Relaxed structures from a DFT study of As substituting for Si at the Σ5 (001) twist grain boundary in diamond-cubic Si

They can include metastable forms and reference structures, such as a clean host or a free molecule. Learned potentials proposed many of the starting structures, and made any amorphous part.

A periodic cell (AsSi251, charge +1), relaxed in r2SCAN:
252
Lattice="8.6081 8.6081 0 -8.6081 8.6081 0 1.5371 -4.3035 33.903" pbc="T T T"
Si 1.142 3.511 0.174
Si 1.142 12.121 0.173
Si -6.319 10.156 0.415
Si 2.29 10.159 0.416
Si -2.651 10.709 0.685
Si 5.958 10.71 0.686
Si -1.781 5.954 0.906
Si -1.783 14.564 0.907
Si -3.615 7.388 1.302
Si 4.991 7.391 1.305
Si -7.922 8.692 1.302
Si 0.687 8.693 1.299
Si -5.449 5.953 1.694
Si 3.159 5.953 1.694
Si -4.584 10.705 1.918
Si 4.026 10.708 1.92
Si -0.912 1.555 2.187
Si -0.91 10.164 2.182
Si 0.243 3.513 2.425
Si 0.242 12.124 2.423
Si -6.941 7.287 2.921
Si 1.667 7.288 2.919
Si -1.319 5.185 3.042
Si -1.317 13.796 3.042
Si 3.608 4.064 3.054
Si -3.726 8.903 3.134
Si 4.881 8.907 3.139
Si 3.608 12.675 3.057
Si 1.776 3.251 4.25
Si 1.774 11.859 4.248
Si -1.873 9.745 4.273
Si 6.734 9.746 4.279
Si -3.233 4.719 4.36
Si 5.372 4.721 4.354
Si 0.059 6.449 4.375
Si 0.055 15.062 4.379
Si -5.381 8.113 4.456
Si 3.224 8.112 4.458
Si -6.131 9.987 5.633
Si 2.483 9.995 5.634
Si -2.544 2.94 5.688
Si -4.285 6.418 5.687
Si 4.329 6.418 5.685
Si -0.86 8.171 5.668
Si 7.75 8.175 5.678
Si -2.543 11.548 5.678
Si 0.891 4.771 5.775
Si 0.896 13.382 5.774
Si -2.577 7.316 7.032
Si 6.017 7.333 7.034
Si 0.836 9.07 7.049
Si -4.337 10.777 7.007
Si 4.275 10.758 7.017
Si 0.831 0.486 7.059
Si -0.849 3.834 7.069
Si -5.971 5.577 7.097
Si 2.639 5.576 7.087
Si -0.862 12.46 7.062
Si 3.442 3.854 8.435
Si -1.743 5.584 8.383
Si 6.879 5.607 8.382
Si -6.845 7.346 8.382
Si 1.77 7.337 8.389
Si -3.509 9.016 8.364
Si 5.148 9.04 8.397
Si 0.03 10.78 8.446
Si 3.447 12.457 8.43
Si -0.019 2.15 8.486
Si 5.155 4.768 9.745
Si 0.017 6.449 9.694
Si 0.02 15.074 9.713
Si -1.763 1.267 9.809
Si 1.727 3.019 9.813
Si -3.456 4.751 9.765
Si -5.157 8.176 9.817
Si 3.469 8.173 9.798
As -1.761 9.877 9.811
Si 1.744 11.623 9.832
Si -2.64 3.03 11.104
Si 0.844 4.773 11.132
Si 7.773 8.129 11.14
Si -2.657 11.693 11.144
Si 0.853 13.388 11.124
Si 2.579 1.289 11.161
Si -4.278 6.45 11.181
Si 4.336 6.455 11.187
Si -0.804 8.076 11.178
Si 2.601 9.882 11.161
Si -0.896 3.835 12.423
Si -0.872 12.447 12.431
Si 0.854 0.438 12.522
Si 4.268 2.183 12.522
Si -6.066 5.67 12.516
Si 2.542 5.669 12.509
Si 0.874 9.057 12.53
Si 4.282 10.801 12.515
Si -2.5 7.223 12.573
Si 6.128 7.228 12.563
Si -3.228 9.107 13.75
Si 5.379 9.104 13.743
Si -0.061 2.157 13.821
Si 3.23 3.897 13.845
Si -0.058 10.763 13.832
Si 3.234 12.499 13.842
Si 6.825 5.36 13.948
Si -6.739 7.475 13.92
Si 1.871 7.466 13.923
Si -1.775 5.354 13.952
Si -3.611 4.547 15.146
Si 4.997 4.546 15.147
Si -4.889 8.313 15.065
Si 3.722 8.316 15.064
Si 1.313 3.42 15.158
Si 1.32 12.033 15.159
Si -1.67 1.322 15.28
Si -1.67 9.93 15.287
Si -0.245 5.094 15.778
Si -0.246 13.7 15.774
Si 0.906 -1.554 16.012
Si 0.908 7.054 16.016
Si -4.028 6.513 16.282
Si 4.579 6.513 16.281
Si -3.161 2.657 16.506
Si 5.443 2.657 16.509
Si -0.69 -0.083 16.899
Si 3.611 1.22 16.898
Si -0.689 8.524 16.903
Si 3.613 9.829 16.897
Si 1.778 2.655 17.294
Si 1.779 11.262 17.295
Si -5.963 6.508 17.513
Si 2.647 6.508 17.515
Si -2.293 7.06 17.786
Si 6.315 7.061 17.785
Si -1.145 5.097 18.028
Si 7.462 5.097 18.026
Si 0.288 1.32 18.521
Si 0.289 9.929 18.522
Si -2.702 3.424 18.645
Si 5.906 3.424 18.646
Si 2.226 4.544 18.653
Si -5.107 8.312 18.73
Si 3.502 8.313 18.729
Si 2.226 13.153 18.652
Si 0.393 5.359 19.847
Si 0.393 13.967 19.846
Si -3.259 7.476 19.878
Si 5.35 7.476 19.878
Si -1.323 2.157 19.975
Si -4.622 3.889 19.96
Si 3.986 3.889 19.96
Si -1.323 10.765 19.975
Si 1.852 0.499 20.056
Si 1.853 9.107 20.056
Si 1.098 -1.379 21.225
Si 1.098 7.229 21.225
Si 2.947 2.19 21.298
Si -3.929 5.668 21.284
Si 4.679 5.669 21.284
Si -2.251 9.054 21.274
Si 6.357 9.055 21.274
Si 2.947 10.799 21.298
Si -0.482 3.832 21.375
Si -0.482 12.441 21.374
Si -0.554 -0.472 22.632
Si -5.723 6.456 22.609
Si 2.885 6.456 22.609
Si -0.554 8.136 22.632
Si 4.637 1.286 22.656
Si 1.26 3.031 22.708
Si -2.232 4.76 22.656
Si 6.375 4.76 22.655
Si 4.638 9.894 22.655
Si 1.26 11.639 22.708
Si 0.354 1.264 23.986
Si -3.114 3.026 24.003
Si 5.494 3.026 24.003
Si -6.523 4.759 24.045
Si 2.085 4.759 24.045
Si -1.393 6.457 24.034
Si 7.215 6.458 24.033
Si -4.859 8.172 23.993
Si 3.749 8.172 23.993
Si 0.353 9.873 23.985
Si -1.375 2.15 25.344
Si -1.375 10.758 25.344
Si 2.051 0.43 25.384
Si -4.811 3.877 25.403
Si 3.797 3.877 25.404
Si 0.34 5.605 25.373
Si 8.948 5.605 25.372
Si -3.133 7.311 25.356
Si 5.475 7.312 25.355
Si 2.051 9.038 25.384
Si 1.193 -1.299 26.731
Si -2.264 0.429 26.7
Si -0.518 3.876 26.72
Si 8.09 3.876 26.72
Si -3.942 5.603 26.748
Si 4.666 5.603 26.748
Si 1.193 7.309 26.732
Si -2.264 9.037 26.7
Si 2.908 2.156 26.76
Si 2.908 10.764 26.76
Si -0.552 -0.453 28.059
Si 4.647 1.281 28.101
Si 1.18 3.042 28.119
Si -2.216 4.742 28.11
Si 6.392 4.742 28.11
Si -5.682 6.457 28.07
Si 2.926 6.457 28.071
Si -0.552 8.155 28.059
Si 4.647 9.888 28.101
Si 1.179 11.65 28.118
Si 3.766 -0.454 29.448
Si 0.273 1.275 29.396
Si -3.105 3.02 29.448
Si 5.504 3.021 29.449
Si 3.766 8.154 29.449
Si 0.273 9.883 29.396
Si -6.521 4.778 29.471
Si 2.088 4.779 29.472
Si -1.352 6.458 29.495
Si 7.256 6.459 29.495
Si 2.015 0.474 30.729
Si 2.015 9.082 30.729
Si -1.414 2.116 30.805
Si 7.194 2.116 30.806
Si -4.824 3.859 30.829
Si 3.784 3.86 30.83
Si -3.146 7.246 30.82
Si 5.462 7.246 30.82
Si 0.435 -2.923 30.879
Si 0.435 5.686 30.879
Si -0.319 3.807 32.047
Si 8.288 3.808 32.049
Si -2.453 0.417 32.144
Si 2.856 2.149 32.129
Si -2.453 9.025 32.144
Si 2.856 10.757 32.129
Si -3.817 5.438 32.225
Si 4.792 5.439 32.226
Si 1.141 -1.053 32.257
Si 1.14 7.556 32.257
Si -1.969 4.601 33.373
Si 6.64 4.602 33.375
Si -0.692 -0.238 33.45
Si 4.236 0.882 33.459
Si -0.693 8.371 33.451
Si 4.236 9.491 33.459
Si 1.246 2.986 33.582
Si 1.245 11.594 33.583

A periodic cell (AsSi251, charge +1), relaxed in r2SCAN:
252
Lattice="8.6081 8.6081 0 -8.6081 8.6081 0 1.5371 -4.3035 33.903" pbc="T T T"
Si 1.142 3.513 0.172
Si 1.142 12.121 0.175
Si -6.319 10.158 0.415
Si 2.289 10.157 0.416
Si -2.649 10.709 0.686
Si 5.958 10.709 0.686
Si -1.781 5.955 0.905
Si -1.783 14.562 0.909
Si -3.615 7.389 1.302
Si 4.992 7.39 1.304
Si -7.922 8.694 1.299
Si 0.687 8.693 1.301
Si -5.448 5.953 1.693
Si 3.158 5.954 1.695
Si -4.583 10.707 1.918
Si 4.026 10.705 1.92
Si -0.911 1.556 2.186
Si -0.91 10.164 2.187
Si 0.241 3.516 2.421
Si 0.243 12.125 2.428
Si -6.943 7.287 2.916
Si 1.666 7.29 2.922
Si -1.317 5.189 3.041
Si -1.32 13.794 3.046
Si 3.608 4.064 3.054
Si -3.725 8.905 3.134
Si 4.884 8.904 3.138
Si 3.608 12.672 3.054
Si 1.773 3.256 4.246
Si -1.874 9.744 4.278
Si 6.736 9.747 4.279
Si 1.778 11.861 4.253
Si -3.232 4.714 4.353
Si 5.37 4.717 4.361
Si 0.054 6.454 4.379
Si 0.056 15.063 4.377
Si -5.383 8.112 4.451
Si 3.227 8.113 4.457
Si -6.129 9.993 5.622
Si 2.479 9.991 5.635
Si -2.545 2.94 5.688
Si -4.28 6.417 5.674
Si 4.327 6.418 5.686
Si -0.858 8.177 5.679
Si 7.745 8.17 5.678
Si -2.538 11.546 5.688
Si 0.892 4.775 5.775
Si 0.887 13.385 5.776
Si 0.828 0.503 7.048
Si -2.59 7.311 7.029
Si 6.015 7.332 7.038
Si -4.348 10.774 7.008
Si 4.273 10.757 7.013
Si -0.85 3.839 7.066
Si -5.956 5.564 7.085
Si 2.636 5.582 7.091
Si 0.834 9.09 7.059
Si -0.85 12.447 7.074
Si -6.893 7.32 8.345
Si 3.454 3.863 8.434
Si -1.729 5.593 8.384
Si 6.871 5.598 8.377
Si 1.763 7.343 8.388
Si 5.141 9.04 8.398
Si -3.419 9.064 8.362
Si 3.442 12.449 8.435
Si -0.025 2.154 8.487
Si -0.018 10.757 8.48
Si -3.45 4.747 9.747
Si 0.02 6.456 9.71
Si 0.003 15.065 9.727
Si -1.771 1.273 9.808
Si 1.731 3.026 9.798
Si 5.161 4.765 9.764
As -5.151 8.179 9.8
Si 3.46 8.178 9.8
Si -1.754 9.878 9.825
Si 1.729 11.616 9.818
Si -2.644 3.034 11.111
Si 0.849 4.772 11.131
Si -0.825 8.12 11.139
Si 7.762 8.133 11.139
Si -2.636 11.649 11.102
Si 0.843 13.372 11.125
Si 2.565 1.33 11.199
Si -4.259 6.406 11.219
Si 4.332 6.46 11.182
Si 2.588 9.886 11.161
Si -0.894 3.837 12.421
Si -0.894 12.445 12.429
Si 0.843 0.425 12.528
Si 4.299 2.196 12.52
Si -6.088 5.67 12.52
Si 2.543 5.671 12.509
Si 0.86 9.045 12.523
Si 4.275 10.799 12.512
Si -2.469 7.236 12.572
Si 6.122 7.226 12.566
Si 5.377 9.106 13.742
Si -0.061 2.16 13.822
Si 3.227 3.893 13.841
Si -3.228 9.104 13.753
Si -0.057 10.763 13.822
Si 3.236 12.499 13.842
Si -6.738 7.475 13.93
Si 1.87 7.471 13.921
Si -1.778 5.353 13.95
Si 6.829 5.361 13.951
Si -3.611 4.546 15.146
Si 4.997 4.542 15.143
Si -4.886 8.314 15.07
Si 3.722 8.312 15.062
Si 1.315 3.421 15.159
Si 1.315 12.033 15.156
Si -1.671 1.319 15.279
Si -1.665 9.932 15.284
Si -0.245 5.095 15.777
Si -0.248 13.701 15.776
Si 0.905 -1.556 16.02
Si 0.909 7.054 16.014
Si -4.027 6.512 16.283
Si 4.578 6.509 16.279
Si -3.162 2.656 16.506
Si 5.446 2.656 16.507
Si -0.692 -0.083 16.901
Si 3.613 1.222 16.901
Si -0.687 8.524 16.901
Si 3.614 9.827 16.895
Si 1.777 2.654 17.295
Si 1.781 11.263 17.291
Si -5.96 6.508 17.516
Si 2.647 6.507 17.514
Si -2.291 7.061 17.786
Si 6.314 7.058 17.783
Si -1.146 5.097 18.027
Si 7.463 5.097 18.027
Si 0.288 1.319 18.522
Si 0.29 9.929 18.52
Si -2.702 3.423 18.644
Si 5.906 3.424 18.645
Si 2.226 4.544 18.653
Si -5.106 8.313 18.732
Si 3.502 8.312 18.729
Si 2.227 13.151 18.653
Si 0.393 5.359 19.847
Si 0.394 13.967 19.847
Si -3.257 7.476 19.879
Si 5.35 7.475 19.877
Si -1.323 2.157 19.975
Si -4.621 3.889 19.96
Si 3.986 3.888 19.96
Si -1.322 10.765 19.974
Si 1.853 0.498 20.057
Si 1.854 9.107 20.055
Si 1.099 -1.38 21.225
Si 1.099 7.229 21.224
Si 2.947 2.19 21.299
Si -3.928 5.668 21.284
Si 4.68 5.668 21.284
Si -2.25 9.055 21.274
Si 6.357 9.054 21.274
Si 2.948 10.798 21.298
Si -0.481 3.832 21.375
Si -0.481 12.44 21.375
Si -0.554 -0.473 22.632
Si -5.722 6.455 22.609
Si 2.885 6.456 22.609
Si -0.554 8.136 22.632
Si 4.638 1.286 22.655
Si 1.26 3.031 22.708
Si -2.232 4.76 22.656
Si 6.376 4.76 22.655
Si 4.638 9.893 22.655
Si 1.261 11.639 22.708
Si 0.354 1.264 23.985
Si -3.113 3.025 24.003
Si 5.495 3.026 24.003
Si -6.522 4.759 24.045
Si 2.085 4.759 24.045
Si -1.393 6.457 24.033
Si 7.215 6.457 24.033
Si -4.858 8.172 23.994
Si 3.75 8.172 23.993
Si 0.354 9.872 23.986
Si -1.374 2.15 25.344
Si -1.374 10.758 25.344
Si 2.051 0.43 25.384
Si -4.81 3.877 25.404
Si 3.798 3.877 25.403
Si 0.34 5.605 25.373
Si 8.949 5.605 25.372
Si -3.133 7.311 25.356
Si 5.475 7.311 25.356
Si 2.052 9.038 25.384
Si 1.194 -1.299 26.732
Si -2.264 0.429 26.701
Si -0.517 3.876 26.72
Si 8.091 3.876 26.72
Si -3.941 5.603 26.748
Si 4.667 5.603 26.748
Si 1.194 7.309 26.732
Si -2.264 9.037 26.701
Si 2.909 2.156 26.76
Si 2.909 10.764 26.76
Si -0.551 -0.453 28.059
Si 4.647 1.28 28.101
Si 1.18 3.042 28.118
Si -2.215 4.742 28.111
Si 6.393 4.742 28.11
Si -5.681 6.457 28.071
Si 2.927 6.457 28.071
Si -0.552 8.155 28.059
Si 4.648 9.888 28.101
Si 1.18 11.65 28.119
Si 3.766 -0.454 29.448
Si 0.274 1.275 29.396
Si -3.104 3.02 29.449
Si 5.504 3.02 29.449
Si 3.766 8.154 29.449
Si 0.274 9.883 29.396
Si -6.52 4.778 29.472
Si 2.088 4.779 29.472
Si -1.351 6.459 29.495
Si 7.257 6.458 29.495
Si 2.015 0.474 30.729
Si 2.015 9.082 30.73
Si -1.413 2.116 30.806
Si 7.194 2.116 30.806
Si -4.823 3.859 30.83
Si 3.785 3.86 30.83
Si -3.146 7.246 30.82
Si 5.462 7.245 30.82
Si 0.436 -2.923 30.879
Si 0.436 5.686 30.879
Si -0.319 3.808 32.047
Si 8.289 3.807 32.048
Si -2.453 0.417 32.144
Si 2.857 2.149 32.129
Si -2.453 9.025 32.144
Si 2.856 10.757 32.129
Si -3.816 5.439 32.225
Si 4.792 5.439 32.226
Si 1.141 -1.053 32.256
Si 1.141 7.555 32.258
Si -1.968 4.602 33.373
Si 6.64 4.601 33.374
Si -0.692 -0.238 33.451
Si 4.236 0.883 33.459
Si -0.692 8.37 33.452
Si 4.236 9.49 33.458
Si 1.246 2.987 33.582
Si 1.245 11.593 33.584

A periodic cell (AsSi251, charge +1), relaxed in r2SCAN:
252
Lattice="8.6081 8.6081 0 -8.6081 8.6081 0 1.5371 -4.3035 33.903" pbc="T T T"
Si 1.141 3.511 0.175
Si 1.143 12.12 0.169
Si -6.319 10.156 0.416
Si 2.29 10.158 0.414
Si -2.652 10.71 0.683
Si 5.959 10.709 0.686
Si -1.781 5.955 0.907
Si -1.783 14.565 0.907
Si -3.615 7.389 1.3
Si 4.991 7.391 1.307
Si -7.922 8.692 1.303
Si 0.689 8.691 1.298
Si -5.449 5.954 1.691
Si 3.162 5.951 1.698
Si -4.583 10.705 1.918
Si 4.025 10.706 1.918
Si -0.911 1.556 2.188
Si -0.91 10.163 2.179
Si 0.243 3.516 2.426
Si 0.241 12.124 2.417
Si -6.94 7.286 2.921
Si 1.667 7.287 2.919
Si -1.319 5.188 3.043
Si 3.614 12.675 3.05
Si -1.317 13.795 3.041
Si 3.61 4.06 3.06
Si -3.729 8.901 3.133
Si 4.881 8.908 3.14
Si 1.777 11.86 4.236
Si 1.775 3.251 4.251
Si -1.873 9.743 4.268
Si 6.736 9.743 4.28
Si -3.233 4.716 4.358
Si 5.378 4.721 4.359
Si 0.061 6.449 4.379
Si 0.053 15.063 4.378
Si -5.382 8.112 4.457
Si 3.224 8.107 4.46
Si -6.133 9.989 5.633
Si 2.497 10.007 5.625
Si -2.537 2.941 5.687
Si -4.28 6.417 5.681
Si 4.328 6.416 5.691
Si -0.877 8.168 5.671
Si 7.752 8.174 5.681
Si -2.556 11.533 5.681
Si 0.89 4.771 5.778
Si 0.911 13.383 5.768
Si -2.593 7.32 7.04
Si 6.021 7.328 7.035
Si 0.862 9.048 7.016
Si -4.347 10.765 7.017
Si 4.287 10.754 7.017
Si -0.873 12.489 7.032
Si 0.832 0.486 7.061
Si -0.849 3.836 7.074
Si -5.966 5.586 7.097
Si 2.636 5.576 7.091
Si 3.442 3.855 8.439
Si -1.74 5.589 8.383
Si 6.87 5.605 8.401
Si -6.842 7.349 8.389
Si 1.765 7.332 8.406
Si -3.473 9.037 8.382
Si 5.152 9.035 8.402
Si 3.461 12.462 8.419
Si -0.016 2.15 8.489
As -0.014 10.757 8.484
Si 0.008 6.45 9.713
Si 0.021 15.077 9.714
Si -1.761 1.267 9.812
Si 1.732 3.014 9.818
Si -3.451 4.755 9.771
Si 5.149 4.76 9.764
Si -5.146 8.181 9.809
Si 3.469 8.175 9.802
Si -1.81 9.852 9.845
Si 1.782 11.646 9.853
Si -2.639 3.03 11.106
Si 0.848 4.768 11.13
Si -0.824 8.114 11.149
Si 7.772 8.129 11.144
Si -2.642 11.657 11.114
Si 0.836 13.392 11.136
Si 2.587 1.283 11.163
Si -4.276 6.457 11.183
Si 4.332 6.457 11.189
Si 2.589 9.871 11.17
Si -0.895 3.836 12.424
Si -0.893 12.444 12.433
Si 0.857 0.438 12.521
Si 4.277 2.188 12.515
Si -6.063 5.669 12.513
Si 2.54 5.668 12.511
Si 0.855 9.045 12.53
Si 4.278 10.806 12.514
Si -2.488 7.227 12.567
Si 6.126 7.228 12.565
Si -3.23 9.105 13.746
Si 5.375 9.105 13.742
Si -0.059 2.156 13.821
Si 3.233 3.893 13.842
Si -0.059 10.764 13.828
Si 3.231 12.5 13.845
Si -1.776 5.359 13.949
Si -6.741 7.473 13.92
Si 1.872 7.469 13.923
Si 6.829 5.363 13.953
Si -3.61 4.548 15.144
Si 4.997 4.546 15.146
Si -4.888 8.311 15.063
Si 3.722 8.314 15.065
Si 1.316 3.421 15.156
Si 1.315 12.032 15.16
Si -1.672 1.324 15.277
Si -1.672 9.929 15.283
Si -0.244 5.094 15.775
Si -0.246 13.703 15.777
Si 0.907 -1.553 16.014
Si 0.908 7.054 16.015
Si -4.029 6.512 16.282
Si 4.58 6.513 16.281
Si -3.162 2.658 16.505
Si 5.444 2.657 16.507
Si -0.692 -0.082 16.897
Si 3.611 1.219 16.896
Si -0.69 8.524 16.901
Si 3.613 9.83 16.897
Si 1.778 2.655 17.292
Si 1.778 11.263 17.295
Si -5.962 6.509 17.514
Si 2.647 6.509 17.515
Si -2.293 7.06 17.785
Si 6.315 7.061 17.785
Si -1.145 5.097 18.026
Si 7.462 5.098 18.027
Si 0.288 1.32 18.519
Si 0.288 9.928 18.521
Si -2.702 3.424 18.644
Si 5.905 3.424 18.645
Si 2.226 4.544 18.652
Si -5.107 8.313 18.729
Si 3.502 8.314 18.729
Si 2.226 13.153 18.653
Si 0.393 5.359 19.846
Si 0.393 13.967 19.847
Si -3.258 7.476 19.878
Si 5.35 7.476 19.878
Si -1.323 2.157 19.974
Si -4.622 3.89 19.959
Si 3.986 3.889 19.96
Si -1.323 10.765 19.975
Si 1.852 0.499 20.055
Si 1.853 9.107 20.056
Si 1.098 -1.379 21.224
Si 1.098 7.229 21.224
Si 2.947 2.19 21.297
Si -3.929 5.669 21.283
Si 4.679 5.669 21.283
Si -2.251 9.054 21.274
Si 6.357 9.055 21.273
Si 2.947 10.799 21.297
Si -0.481 3.832 21.373
Si -0.482 12.441 21.374
Si -0.554 -0.472 22.632
Si -5.723 6.456 22.608
Si 2.885 6.456 22.608
Si -0.554 8.136 22.632
Si 4.637 1.286 22.654
Si 1.26 3.031 22.707
Si -2.232 4.76 22.655
Si 6.375 4.76 22.655
Si 4.638 9.894 22.655
Si 1.26 11.639 22.707
Si 0.354 1.265 23.985
Si -3.113 3.026 24.003
Si 5.494 3.026 24.002
Si -6.523 4.759 24.044
Si 2.085 4.759 24.044
Si -1.393 6.457 24.033
Si 7.215 6.458 24.033
Si -4.859 8.172 23.993
Si 3.749 8.172 23.993
Si 0.354 9.872 23.985
Si -1.375 2.15 25.343
Si -1.375 10.758 25.343
Si 2.051 0.43 25.383
Si -4.811 3.877 25.403
Si 3.797 3.877 25.403
Si 0.34 5.605 25.372
Si 8.948 5.605 25.372
Si -3.133 7.311 25.355
Si 5.475 7.312 25.355
Si 2.051 9.038 25.383
Si 1.193 -1.299 26.731
Si -2.264 0.429 26.7
Si -0.518 3.876 26.72
Si 8.09 3.876 26.719
Si -3.942 5.603 26.748
Si 4.667 5.603 26.748
Si 1.193 7.309 26.731
Si -2.264 9.037 26.7
Si 2.908 2.156 26.759
Si 2.908 10.764 26.759
Si -0.551 -0.453 28.059
Si 4.647 1.28 28.1
Si 1.18 3.042 28.118
Si -2.216 4.742 28.11
Si 6.392 4.742 28.11
Si -5.682 6.457 28.07
Si 2.927 6.457 28.07
Si -0.552 8.155 28.058
Si 4.647 9.889 28.1
Si 1.179 11.65 28.117
Si 3.766 -0.454 29.448
Si 0.274 1.275 29.396
Si -3.104 3.02 29.448
Si 5.504 3.02 29.448
Si 3.766 8.154 29.448
Si 0.273 9.883 29.395
Si -6.521 4.778 29.471
Si 2.088 4.778 29.471
Si -1.352 6.459 29.494
Si 7.257 6.458 29.494
Si 2.016 0.473 30.73
Si 2.015 9.082 30.728
Si -1.413 2.116 30.805
Si 7.194 2.116 30.805
Si -4.824 3.86 30.829
Si 3.785 3.859 30.829
Si -3.146 7.246 30.82
Si 5.463 7.246 30.819
Si 0.435 -2.923 30.879
Si 0.435 5.686 30.878
Si -0.319 3.807 32.046
Si 8.288 3.807 32.049
Si -2.452 0.417 32.143
Si 2.858 2.148 32.13
Si -2.453 9.025 32.144
Si 2.856 10.758 32.128
Si -3.818 5.439 32.225
Si 4.793 5.438 32.224
Si 1.141 -1.053 32.257
Si 1.14 7.556 32.255
Si -1.969 4.601 33.371
Si 6.64 4.601 33.375
Si -0.692 -0.238 33.451
Si 4.237 0.881 33.462
Si -0.692 8.371 33.451
Si 4.236 9.491 33.456
Si 1.245 2.985 33.581
Si 1.246 11.595 33.583
